Relaxed structures from a DFT study of these cases:
- C on Si's site with added H near the interface of HfO2/SiO2 on Si0.75Ge0.25(001) strained to Si
- C on Si's site near the interface of HfO2/SiO2 on Si0.75Ge0.25(001) strained to Si

They can include metastable forms and reference structures, such as a clean host or a free molecule. Learned potentials proposed many of the starting structures, and made any amorphous part.

A periodic cell (Ge22H5Hf33O130Si100, charge +1), relaxed in r2SCAN:
290
Lattice="10.8885 0 0 0 10.8885 0 1.0626 -0.3853 38.1647" pbc="T T T"
O 2.837 2.784 0.096
O 8.311 8.155 0.144
Si 4.04 3.887 0.205
Si 9.473 9.293 0.18
Si 1.583 1.771 0.313
Si 1.997 7.071 0.268
Si 4.069 9.409 0.253
Si 7.198 7.002 0.384
Si 7.497 1.824 0.467
Si 9.139 3.596 0.468
Ge 2.818 0.069 1.524
Si 0.25 8.163 1.478
Si 8.509 0.076 1.626
Si 5.675 2.807 1.593
Si 3.056 5.524 1.633
Ge 5.586 8.212 1.622
Ge 8.29 5.407 1.726
Ge 0.057 2.78 1.762
Si 4.293 1.393 2.895
Si 9.811 6.806 2.917
Ge 1.554 4.224 2.99
Si 1.512 9.543 2.958
Ge 7.022 9.635 2.956
Si 6.901 4.12 3.132
Si 4.326 6.831 3.088
Si 9.755 1.319 3.166
Ge 2.941 2.741 4.344
Ge 8.412 8.165 4.327
Si 5.612 0.083 4.353
Si 8.333 2.741 4.43
Si 0.172 5.52 4.42
Si 2.904 8.223 4.365
Si 0.25 -0.021 4.463
Si 5.63 5.51 4.514
Si 1.521 6.883 5.726
Si 4.271 9.611 5.737
Si 1.576 1.395 5.79
Si 6.96 1.402 5.753
Si 4.232 4.129 5.769
Si 9.711 4.123 5.784
Si 7.035 6.874 5.801
Si 9.725 9.544 5.753
Ge 8.344 0.024 7.136
Ge 2.806 5.478 7.128
Si 5.678 8.305 7.115
Si 2.953 0.072 7.162
Si 0.199 2.752 7.16
Ge 5.603 2.762 7.171
Si 8.375 5.493 7.19
Ge 11.043 8.177 7.17
H 5.521 5.64 7.398
Si 4.594 6.562 8.248
Si 9.768 1.342 8.511
Ge 1.619 9.527 8.52
Si 4.297 1.378 8.586
Si 1.525 4.104 8.566
Ge 7.031 4.097 8.59
Si 9.721 6.802 8.597
Si 7.015 9.56 8.574
Si 5.69 0.034 9.95
Si 11.067 -0.034 9.923
Si 2.955 2.796 9.91
Ge 3.036 8.088 9.898
Ge 8.399 2.65 9.988
Si 11.089 5.451 9.965
Si 8.358 8.179 9.95
Si 5.67 5.431 10.053
Si 1.569 1.378 11.128
Si 9.72 4.096 11.3
Si 1.595 6.799 11.31
Si 7.009 6.829 11.331
Si 4.387 9.507 11.258
Si 7.011 1.319 11.42
Si 4.307 4.088 11.405
Si 9.705 9.524 11.359
Ge 2.953 0.063 12.514
Ge 11.082 2.642 12.578
Ge 8.348 5.442 12.737
Si 2.972 5.521 12.729
Si 11.111 8.159 12.689
Si 8.345 -0.05 12.824
Si 5.673 2.704 12.796
Ge 5.697 8.194 12.787
Ge 1.575 4.059 13.918
Si 1.65 9.567 13.889
Si 4.29 1.288 14.079
Si 9.779 1.298 14.075
Si 9.764 6.826 14.095
Si 6.987 4.075 14.193
Si 4.241 6.899 14.197
Ge 7.049 9.512 14.389
Si 0.549 0.151 15.326
Si 2.649 2.476 15.255
Si 10.93 5.191 15.273
Si 8.721 2.939 15.356
Si 3.262 8.749 15.383
Si 5.064 10.404 15.435
Si 5.84 5.741 15.476
Si 8.268 7.808 15.653
O 1.568 1.355 15.751
O 9.824 4.077 15.814
O 7.077 6.724 15.889
H 0.814 5.801 16.373
O 3.087 3.266 16.596
O 8.192 2.153 16.681
O 11.192 10.21 16.717
H 5.293 -0.035 16.837
O 2.474 8.622 16.84
O 5.102 5.41 16.885
O 8.913 8.047 17.138
Si 1.276 9.334 17.709
O 6.494 3.555 18.006
Si 2.605 3.35 18.145
Si 7.862 2.699 18.178
O 1.079 3.948 18.236
O 10.041 5.876 18.163
Si 5.323 4.637 18.287
Si 9.793 7.462 18.387
O 11.225 8.216 18.395
O 9.238 3.438 18.658
O 2.692 1.869 18.755
O 3.841 4.191 18.803
Si 10.514 4.46 18.827
O 1.963 10.244 18.849
O 7.415 1.502 19.138
O 5.961 5.557 19.451
Si 2.068 0.734 19.707
O 9 7.708 19.8
O 0.566 1.259 20.054
O 6.66 10.058 20.142
Si 7.522 0.533 20.42
O 10.739 4.714 20.391
O 9.123 0.254 20.576
O 2.929 0.544 21.049
Si 6.391 5.176 20.973
Si 10.381 1.02 21.216
O 7.835 4.515 21.23
Si 9.196 7.977 21.395
Hf 5.994 8.791 21.484
O 5.284 4.145 21.593
O 6.388 6.651 21.667
O 10.372 8.941 21.728
O 7.077 1.193 21.814
O 3.249 5.74 21.819
Hf 9.715 4.449 22.001
O 4.142 8.214 22.027
O 10.023 2.405 22.056
O 9.322 6.568 22.245
O 7.859 8.564 22.219
O 2.855 3.121 22.323
O 1.545 7.679 22.306
Si 3.888 4.349 22.351
O 11.024 0.263 22.497
Si 3.009 7.169 22.524
O 5.38 10.269 22.74
Hf 3.149 1.018 22.962
O 11.291 4.802 23.304
Hf 0.688 9.217 23.281
Hf 7.579 6.629 23.498
O 2.576 9.936 23.451
Hf 6.574 0.836 23.704
O 4.904 1.95 23.748
O 1.582 1.799 23.889
O 3.836 4.586 24.007
O 6.467 4.999 23.974
Hf 10.427 1.523 24.121
O 8.857 4.85 24.107
O 8.402 1.97 24.165
O 3.343 7.194 24.2
O 5.874 7.608 24.191
Hf 1.842 3.814 24.332
Hf 4.43 9.18 24.288
O 11.457 7.812 24.815
Hf 10.426 6.018 24.895
O 8.728 7.442 24.948
O 10.629 10.585 24.892
Hf 5.033 5.912 25.138
O 6.21 10.134 25.055
O 3.707 0.328 25.209
Hf 7.497 3.594 25.169
O 10.993 3.062 25.414
O 1.375 5.465 25.626
O 6.577 1.658 25.71
Hf 4.538 2.191 25.883
O 2.71 2.996 26.056
O 5.582 4.001 26.084
Hf 2.149 7.304 26.166
O 3.708 8.761 26.187
O 6.693 6.261 26.475
O 3.754 6.012 26.663
O 8.592 9.757 26.68
O 9.783 5.98 26.767
Hf 6.809 -0.26 26.92
Hf 8.29 7.575 26.941
Hf 10.511 10.407 26.945
O 1.444 0.763 27.005
O 1.271 9.107 27.022
O 7.989 3.745 27.062
Hf 3.008 10.463 27.057
O 9.913 1.44 27.185
Hf 0.928 2.703 27.311
O 4.681 0.875 27.509
O 6.487 8.798 27.713
Hf 6.5 4.904 28.044
O 1.933 6.888 28.225
O 9.965 7.932 28.174
O 7.256 1.117 28.352
O 10.38 3.899 28.359
Hf 8.866 2.482 28.53
O 2.231 3.775 28.474
O 4.894 3.651 28.601
Hf 3.369 5.457 28.644
O 8.013 6.16 28.702
Hf 9.945 5.841 28.903
O 5.214 6.372 29.003
O 2.759 9.706 29.017
O 10.608 10.321 29.03
Hf 0.825 8.5 29.128
Hf 5.586 1.867 29.355
O 0.911 1.853 29.503
Hf 5.755 8.312 29.541
O 7.286 3.456 29.555
O 5.395 10.466 29.811
O 3.718 1.493 30.054
O 11.056 6.928 30.271
O 9.264 1.87 30.43
Hf 2.344 2.954 30.352
O 2.893 5.101 30.533
O 7.372 8.195 30.52
Hf 10.886 0.478 30.737
Hf 3.592 10.347 30.668
O 9.522 4.656 30.888
O 4.388 8.454 31.042
O 0.913 9.352 31.039
O 5.839 2.491 31.391
Hf 7.915 3.232 31.541
O 1.935 0.848 31.757
O 1.04 3.679 31.804
Si 10.562 4.495 32.104
Si 7.696 8.397 32.089
O 3.486 3.369 32.225
O 7.059 4.918 32.221
Hf 11.148 7.857 32.282
O 9.867 0.081 32.432
O 2.376 7.203 32.412
O 9.156 7.837 32.364
O 7.444 9.945 32.465
Hf 2.497 5.175 32.601
Si 4.818 2.591 32.661
O 7.793 1.701 32.79
O 11.217 5.804 32.775
O 6.482 7.582 32.903
O 3.203 9.829 32.855
Si 8.393 0.237 33.07
Si 2.738 0.467 33.141
O 4.25 1.113 33.053
O 4.706 5.932 33.09
Hf 4.04 7.942 33.102
O 9.74 3.579 33.207
Si 6.356 5.929 33.23
O 5.427 3.318 33.994
O 11.192 8.713 34.08
O 1.912 0.775 34.462
O 2.413 5.178 34.571
O 7.167 5.832 34.648
O 8.245 0.055 34.698
Si 9.959 3.43 34.861
O 3.4 7.596 34.97
O 11.485 2.882 35.21
O 8.772 2.503 35.418
O 9.62 4.908 35.414
O 9.245 7.467 35.396
O 3.47 2.544 35.488
Si 5.096 2.798 35.515
Si 10.747 8.132 35.503
Si 1.937 1.964 35.569
Si 8.473 6.057 35.594
Si 2.42 6.434 35.58
Si 7.786 1.235 35.696
O 6.174 1.567 35.669
O 11.806 6.973 35.892
O 5.427 3.798 36.77
O 10.798 9.215 36.755
O 1.838 1.282 37.043
O 2.834 5.857 37.056
O 7.859 5.991 37.104
O 8.104 0.77 37.208
H 5.781 9.604 37.215
H 10.714 3.669 37.33
O 4.035 7.907 37.958

A periodic cell (Ge22H5Hf33O130Si100, charge +1), relaxed in r2SCAN:
290
Lattice="10.8885 0 0 0 10.8885 0 1.0626 -0.3853 38.1647" pbc="T T T"
O 2.824 2.771 0.107
Si 4.039 3.858 0.209
O 8.302 8.142 0.153
Si 9.475 9.27 0.191
Si 1.575 1.75 0.321
Si 1.983 7.05 0.275
Si 4.052 9.395 0.265
Si 7.198 6.981 0.385
Si 7.502 1.786 0.455
Si 9.132 3.57 0.471
Ge 2.806 0.052 1.533
Si 0.238 8.134 1.493
Si 8.518 0.058 1.63
Si 5.662 2.735 1.569
Si 3.046 5.498 1.627
Ge 5.589 8.195 1.607
Ge 8.292 5.392 1.72
Ge 10.935 2.753 1.761
Si 4.279 1.361 2.928
Ge 1.535 4.21 2.992
Si 9.812 6.774 2.951
Si 1.504 9.523 2.971
Ge 7.001 9.637 2.954
Si 6.926 4.032 3.078
Si 4.285 6.861 3.072
Si 9.754 1.301 3.183
Ge 2.875 2.692 4.336
Si 5.403 5.251 4.305
Ge 8.426 8.197 4.299
Si 5.603 0.051 4.377
Si 8.337 2.714 4.449
Si 0.198 5.51 4.442
Si 2.89 8.217 4.393
Si 0.242 10.842 4.472
H 6.339 5.894 5.412
Si 1.56 1.352 5.822
Si 6.965 1.369 5.766
Si 4.163 4.03 5.818
Si 9.732 4.108 5.79
Si 1.553 6.859 5.768
Si 9.736 9.53 5.797
Si 4.279 9.566 5.776
Si 7.253 7.053 6.021
Ge 8.351 0.019 7.156
Si 2.964 0.055 7.185
Si 0.202 2.742 7.176
Ge 5.614 2.724 7.16
Ge 2.891 5.495 7.179
Ge 11.073 8.162 7.192
Si 5.635 8.252 7.229
Si 8.474 5.48 7.253
Si 9.733 1.383 8.548
Si 4.291 1.384 8.609
Si 1.538 4.112 8.573
Ge 6.988 4.141 8.561
Si 4.316 6.817 8.57
Ge 1.571 9.582 8.565
Si 7.018 9.572 8.612
Si 9.765 6.826 8.666
Si 11.034 0.014 9.934
Si 2.946 2.804 9.924
Si 5.686 0.054 9.971
Ge 8.354 2.714 9.967
Si 5.631 5.481 9.978
Si 11.115 5.452 9.998
Ge 2.962 8.185 9.975
Si 8.364 8.199 9.981
Si 1.551 1.406 11.156
Si 9.697 4.122 11.313
Si 6.986 6.841 11.321
Si 4.372 9.571 11.312
Si 7.001 1.363 11.428
Si 4.306 4.121 11.386
Si 1.574 6.817 11.364
Si 9.698 9.559 11.385
Ge 2.955 0.114 12.532
Ge 11.051 2.664 12.571
Si 2.981 5.542 12.738
Ge 8.332 5.482 12.725
Si 11.097 8.188 12.709
Si 8.333 -0.012 12.827
Si 5.657 2.743 12.794
Ge 5.68 8.202 12.777
Ge 1.558 4.079 13.908
Si 1.645 9.603 13.899
Si 4.283 1.336 14.103
Si 9.766 1.325 14.094
Si 9.744 6.856 14.105
Si 6.98 4.111 14.192
Si 4.237 6.92 14.215
Ge 7.031 9.533 14.379
Si 0.539 0.176 15.327
Si 2.634 2.508 15.257
Si 10.918 5.219 15.263
Si 8.707 2.972 15.351
Si 3.253 8.774 15.382
Si 5.049 10.425 15.431
Si 5.834 5.765 15.479
Si 8.252 7.84 15.654
O 1.563 1.378 15.758
O 9.815 4.106 15.815
O 7.061 6.757 15.901
H 0.807 5.829 16.361
O 3.059 3.314 16.594
O 8.169 2.189 16.676
O 11.179 10.237 16.722
H 5.292 -0.026 16.835
O 2.462 8.642 16.839
O 5.101 5.419 16.889
O 8.9 8.082 17.14
Si 1.266 9.357 17.705
O 6.463 3.551 18.038
Si 2.584 3.381 18.144
Si 7.845 2.715 18.178
O 1.057 3.972 18.24
O 10.024 5.904 18.16
Si 5.306 4.652 18.294
Si 9.78 7.491 18.384
O 11.213 8.242 18.398
O 2.678 1.898 18.75
O 9.215 3.466 18.66
O 3.818 4.221 18.808
Si 10.492 4.486 18.823
O 1.959 10.264 18.845
O 7.428 1.5 19.13
O 5.949 5.574 19.456
Si 2.061 0.756 19.697
O 8.991 7.727 19.803
O 0.558 1.274 20.051
O 6.657 10.064 20.141
Si 7.521 0.539 20.417
O 10.72 4.737 20.389
O 9.119 0.255 20.589
O 2.924 0.564 21.04
Si 6.382 5.183 20.973
Si 10.379 1.027 21.216
O 7.825 4.522 21.236
Si 9.186 7.986 21.399
Hf 5.99 8.795 21.478
O 5.277 4.149 21.593
O 6.38 6.656 21.674
O 10.361 8.948 21.741
O 7.068 1.202 21.809
O 3.243 5.746 21.821
Hf 9.707 4.456 21.999
O 4.139 8.219 22.04
O 10.02 2.411 22.059
O 9.313 6.574 22.249
O 7.848 8.57 22.224
O 2.845 3.129 22.324
O 1.54 7.687 22.307
Si 3.881 4.354 22.35
O 11.031 0.272 22.495
Si 3.004 7.174 22.528
O 5.378 10.272 22.737
Hf 3.142 1.023 22.954
O 11.285 4.806 23.306
Hf 0.685 9.223 23.283
O 2.575 9.944 23.449
Hf 7.571 6.631 23.501
Hf 6.57 0.839 23.698
O 4.895 1.951 23.746
O 1.581 1.803 23.893
O 3.831 4.589 24.008
O 6.461 4.999 23.977
Hf 10.425 1.528 24.117
O 8.851 4.853 24.11
O 8.399 1.972 24.165
O 3.336 7.196 24.204
O 5.869 7.607 24.202
Hf 1.837 3.818 24.331
Hf 4.427 9.182 24.286
O 11.454 7.816 24.817
Hf 10.421 6.021 24.893
O 10.626 10.589 24.891
O 8.723 7.443 24.951
Hf 5.028 5.912 25.141
O 6.21 10.135 25.05
O 3.706 0.326 25.215
Hf 7.493 3.595 25.17
O 10.988 3.064 25.415
O 1.37 5.468 25.627
O 6.572 1.659 25.708
Hf 4.533 2.189 25.881
O 2.706 2.999 26.057
O 5.578 4.001 26.089
Hf 2.145 7.305 26.166
O 3.705 8.76 26.188
O 6.69 6.258 26.48
O 3.749 6.011 26.666
O 8.593 9.754 26.681
O 9.779 5.979 26.768
Hf 6.809 -0.262 26.914
Hf 8.287 7.572 26.943
Hf 10.511 10.407 26.942
O 1.444 0.763 27.007
O 1.268 9.105 27.025
O 7.985 3.741 27.064
Hf 3.009 10.462 27.059
O 9.913 1.439 27.186
Hf 0.926 2.702 27.308
O 4.678 0.876 27.512
O 6.485 8.798 27.714
Hf 6.496 4.9 28.045
O 1.928 6.885 28.228
O 9.961 7.927 28.18
O 7.254 1.114 28.35
O 10.378 3.896 28.361
Hf 8.863 2.479 28.529
O 2.227 3.774 28.477
O 4.89 3.649 28.608
Hf 3.364 5.456 28.644
O 8.011 6.152 28.706
Hf 9.943 5.838 28.903
O 5.209 6.37 29.004
O 2.758 9.7 29.02
O 10.607 10.318 29.029
Hf 0.822 8.495 29.13
Hf 5.584 1.862 29.353
O 0.911 1.85 29.507
Hf 5.753 8.308 29.54
O 7.282 3.45 29.558
O 5.393 10.46 29.813
O 3.717 1.487 30.058
O 11.053 6.923 30.276
O 9.261 1.863 30.43
Hf 2.345 2.95 30.352
O 2.893 5.097 30.537
O 7.369 8.179 30.52
Hf 10.885 0.473 30.735
Hf 3.591 10.341 30.67
O 9.52 4.647 30.895
O 4.39 8.447 31.048
O 0.911 9.345 31.041
O 5.839 2.481 31.394
Hf 7.913 3.223 31.54
O 1.933 0.839 31.761
O 1.042 3.673 31.806
Si 10.562 4.486 32.108
Si 7.694 8.389 32.087
O 3.487 3.362 32.229
O 7.06 4.909 32.227
Hf 11.146 7.85 32.282
O 9.867 0.071 32.429
O 2.375 7.195 32.417
O 9.154 7.832 32.369
O 7.44 9.938 32.453
Hf 2.496 5.166 32.601
Si 4.818 2.581 32.664
O 7.795 1.693 32.793
O 11.216 5.796 32.78
O 6.484 7.575 32.908
O 3.202 9.819 32.861
Si 8.391 0.227 33.061
Si 2.736 0.457 33.144
O 4.247 1.104 33.057
O 4.708 5.924 33.094
Hf 4.04 7.933 33.104
O 9.746 3.566 33.212
Si 6.357 5.922 33.233
O 5.427 3.301 34.001
O 11.191 8.699 34.087
O 1.911 0.761 34.467
O 2.417 5.163 34.574
O 8.245 0.035 34.689
O 7.168 5.822 34.653
Si 9.963 3.414 34.864
O 3.403 7.582 34.976
O 11.489 2.868 35.221
O 8.778 2.482 35.422
O 9.62 4.889 35.422
O 9.248 7.45 35.408
O 3.473 2.522 35.5
Si 5.099 2.777 35.518
Si 10.75 8.114 35.509
Si 1.938 1.946 35.575
Si 8.474 6.04 35.597
Si 2.424 6.419 35.581
Si 7.793 1.212 35.69
O 6.181 1.549 35.677
O 11.809 6.955 35.897
O 5.429 3.774 36.779
O 10.804 9.193 36.768
O 1.836 1.26 37.049
O 2.833 5.84 37.06
O 7.859 5.968 37.109
O 8.123 0.727 37.195
H 5.769 9.585 37.228
H 10.712 3.644 37.335
O 4.011 7.897 37.976

A periodic cell (Ge22H5Hf33O130Si100, charge +1), relaxed in r2SCAN:
290
Lattice="10.8885 0 0 0 10.8885 0 1.0626 -0.3853 38.1647" pbc="T T T"
O 2.853 2.78 0.095
O 8.324 8.155 0.144
Si 4.056 3.883 0.202
Si 9.491 9.289 0.18
Si 1.601 1.765 0.315
Si 2.018 7.073 0.268
Si 4.088 9.409 0.259
Si 7.219 6.995 0.387
Si 7.516 1.823 0.465
Si 9.158 3.591 0.47
Ge 2.839 0.071 1.522
Si 0.269 8.158 1.469
Si 8.535 0.076 1.613
Si 5.694 2.807 1.583
Si 3.077 5.521 1.624
Ge 5.601 8.198 1.613
Ge 8.315 5.405 1.722
Ge 0.076 2.77 1.756
Si 4.304 1.41 2.899
Si 9.843 6.801 2.922
Ge 7.035 9.638 2.937
Ge 1.566 4.227 2.986
Si 1.532 9.537 2.953
Si 6.926 4.111 3.125
Si 4.345 6.823 3.088
Si 9.776 1.311 3.166
Si 5.637 0.093 4.324
Ge 2.941 2.749 4.341
Ge 8.453 8.193 4.288
Si 8.356 2.734 4.417
Si 0.209 5.521 4.423
Si 2.921 8.205 4.351
Si 0.274 -0.029 4.454
Si 5.65 5.495 4.5
Si 6.984 1.391 5.743
Si 7.116 6.834 5.748
Si 1.563 6.874 5.748
Si 4.277 9.622 5.7
Si 1.598 1.379 5.795
Si 4.275 4.107 5.776
Si 9.739 4.111 5.776
Si 9.761 9.533 5.76
Si 5.893 8.437 6.941
Ge 8.381 0.03 7.114
Ge 5.613 2.719 7.145
Ge 2.843 5.423 7.129
Si 2.97 0.056 7.169
Si 0.199 2.725 7.151
Si 8.416 5.485 7.175
Ge 11.065 8.153 7.169
H 4.99 7.434 7.803
Si 9.74 1.377 8.538
Ge 6.997 4.122 8.534
Ge 1.564 9.573 8.534
Si 4.291 1.38 8.592
Si 1.51 4.074 8.572
Si 9.727 6.802 8.605
Si 7.06 9.591 8.598
Si 4.068 6.576 8.786
Si 5.676 0.038 9.947
Si 11.031 -0.004 9.921
Si 2.937 2.779 9.92
Ge 8.35 2.701 9.958
Si 5.646 5.397 10.025
Si 11.078 5.441 9.966
Ge 2.899 8.203 10.025
Si 8.362 8.171 9.958
Si 1.542 1.384 11.154
Si 9.689 4.106 11.306
Si 6.975 6.833 11.316
Si 4.381 9.558 11.314
Si 6.994 1.342 11.415
Si 4.286 4.067 11.416
Si 1.522 6.788 11.375
Si 9.687 9.537 11.371
Ge 2.951 0.097 12.53
Ge 11.044 2.648 12.566
Si 2.96 5.521 12.734
Ge 8.321 5.464 12.718
Si 11.07 8.173 12.72
Si 8.324 -0.031 12.814
Si 5.652 2.703 12.809
Ge 5.672 8.182 12.782
Ge 1.546 4.059 13.911
Si 1.637 9.585 13.896
Si 4.273 1.308 14.116
Si 9.755 1.307 14.085
Si 9.724 6.836 14.11
Si 6.972 4.093 14.191
Si 4.22 6.899 14.21
Ge 7.025 9.518 14.377
Si 0.529 0.16 15.322
Si 2.625 2.491 15.261
Si 8.698 2.952 15.349
Si 10.907 5.201 15.264
Si 3.24 8.752 15.382
Si 5.04 10.397 15.438
Si 5.818 5.745 15.477
Si 8.237 7.822 15.656
O 1.549 1.363 15.755
O 9.806 4.086 15.813
O 7.039 6.746 15.896
H 0.796 5.814 16.359
O 3.049 3.299 16.594
O 8.159 2.171 16.673
O 11.169 10.219 16.715
H 5.284 -0.059 16.843
O 2.449 8.624 16.838
O 5.086 5.402 16.886
O 8.883 8.064 17.141
Si 1.254 9.343 17.704
O 6.455 3.539 18.028
Si 2.575 3.367 18.146
Si 7.837 2.702 18.176
O 1.049 3.959 18.238
O 10.014 5.889 18.157
Si 5.298 4.638 18.294
Si 9.768 7.476 18.385
O 11.201 8.227 18.394
O 2.669 1.882 18.746
O 9.207 3.451 18.654
O 3.81 4.206 18.809
Si 10.483 4.473 18.823
O 1.947 10.252 18.841
O 7.416 1.489 19.128
O 5.944 5.56 19.452
Si 2.052 0.742 19.698
O 8.981 7.715 19.802
O 11.439 1.263 20.051
O 6.65 10.055 20.141
Si 7.513 0.53 20.417
O 10.712 4.726 20.387
O 9.112 0.249 20.583
O 2.917 0.551 21.04
Si 6.38 5.177 20.972
Si 10.37 1.02 21.216
O 7.823 4.515 21.231
Si 9.183 7.979 21.398
Hf 5.985 8.79 21.483
O 5.274 4.144 21.591
O 6.379 6.651 21.668
O 10.362 8.94 21.731
O 7.064 1.195 21.808
O 3.24 5.74 21.82
Hf 9.702 4.449 22.002
O 4.133 8.214 22.03
O 10.014 2.405 22.056
O 9.31 6.569 22.246
O 7.848 8.565 22.224
O 2.845 3.122 22.322
Si 3.878 4.349 22.35
O 1.536 7.68 22.307
O 11.018 0.264 22.497
Si 3 7.169 22.525
O 5.371 10.27 22.738
Hf 3.141 1.018 22.954
O 11.282 4.801 23.303
Hf 0.68 9.217 23.281
O 2.569 9.938 23.448
Hf 7.57 6.629 23.5
Hf 6.567 0.835 23.7
O 4.894 1.948 23.745
O 1.577 1.797 23.888
O 3.828 4.585 24.007
O 6.459 4.997 23.974
Hf 10.422 1.523 24.12
O 8.849 4.85 24.108
O 8.396 1.969 24.163
O 3.335 7.193 24.201
O 5.866 7.606 24.194
Hf 1.834 3.812 24.33
Hf 4.422 9.181 24.288
O 11.451 7.812 24.816
Hf 10.42 6.017 24.893
O 8.722 7.441 24.948
O 10.624 10.585 24.892
Hf 5.026 5.91 25.139
O 6.207 10.132 25.051
O 3.703 0.323 25.21
Hf 7.49 3.593 25.169
O 10.988 3.06 25.414
O 1.369 5.464 25.624
O 6.57 1.656 25.707
Hf 4.531 2.187 25.88
O 2.704 2.995 26.055
O 5.575 3.998 26.085
Hf 2.143 7.302 26.165
O 3.703 8.758 26.188
O 6.689 6.257 26.475
O 3.748 6.01 26.664
O 8.59 9.755 26.68
O 9.779 5.978 26.767
Hf 6.805 -0.262 26.916
Hf 8.286 7.573 26.941
Hf 10.508 10.405 26.945
O 1.442 0.761 27.006
O 1.267 9.105 27.023
O 7.984 3.742 27.061
Hf 3.006 10.46 27.058
O 9.912 1.438 27.185
Hf 0.926 2.701 27.31
O 4.677 0.874 27.508
O 6.485 8.795 27.712
Hf 6.497 4.902 28.045
O 1.928 6.885 28.226
O 9.962 7.93 28.175
O 7.254 1.116 28.348
O 10.378 3.897 28.358
Hf 8.864 2.479 28.529
O 2.23 3.774 28.475
O 4.892 3.65 28.606
Hf 3.366 5.457 28.644
O 8.011 6.157 28.703
Hf 9.944 5.839 28.903
O 5.212 6.371 29.003
O 2.758 9.702 29.017
O 10.607 10.319 29.03
Hf 0.823 8.498 29.128
Hf 5.586 1.864 29.354
O 0.913 1.851 29.505
Hf 5.758 8.309 29.542
O 7.286 3.454 29.556
O 5.395 10.461 29.809
O 3.72 1.489 30.055
O 11.054 6.925 30.272
O 9.263 1.865 30.429
Hf 2.347 2.952 30.352
O 2.893 5.099 30.535
O 7.375 8.192 30.522
Hf 10.887 0.476 30.737
Hf 3.593 10.343 30.668
O 9.525 4.651 30.891
O 4.391 8.45 31.042
O 0.915 9.348 31.039
O 5.843 2.485 31.391
Hf 7.917 3.227 31.541
O 1.937 0.843 31.759
O 1.045 3.674 31.806
Si 10.566 4.49 32.105
Si 7.701 8.395 32.09
O 3.492 3.367 32.224
O 7.066 4.915 32.225
Hf 11.153 7.853 32.282
O 9.872 0.08 32.434
O 2.381 7.198 32.413
O 9.161 7.836 32.367
O 7.448 9.942 32.466
Hf 2.501 5.17 32.603
Si 4.823 2.587 32.661
O 7.798 1.698 32.793
O 11.222 5.799 32.776
O 6.488 7.579 32.906
O 3.208 9.825 32.855
Si 8.397 0.235 33.071
Si 2.742 0.462 33.142
O 4.253 1.109 33.054
O 4.714 5.928 33.094
Hf 4.046 7.938 33.102
O 9.748 3.573 33.209
Si 6.364 5.926 33.234
O 5.434 3.312 33.994
O 11.203 8.706 34.081
O 1.92 0.77 34.465
O 2.422 5.175 34.573
O 8.253 0.051 34.7
O 7.178 5.829 34.651
Si 9.97 3.425 34.863
O 3.408 7.594 34.97
O 11.496 2.877 35.214
O 8.783 2.499 35.422
O 9.633 4.903 35.416
O 9.257 7.462 35.4
O 3.479 2.539 35.49
Si 5.106 2.793 35.514
Si 10.759 8.126 35.505
Si 1.947 1.958 35.572
Si 8.485 6.052 35.596
Si 2.432 6.431 35.582
Si 7.796 1.232 35.697
O 6.184 1.563 35.671
O 11.818 6.967 35.898
O 5.439 3.796 36.768
O 10.813 9.212 36.755
O 1.852 1.274 37.045
O 2.854 5.857 37.057
O 7.875 5.982 37.108
O 8.116 0.765 37.209
H 5.811 9.602 37.227
H 10.736 3.665 37.333
O 4.045 7.918 37.956
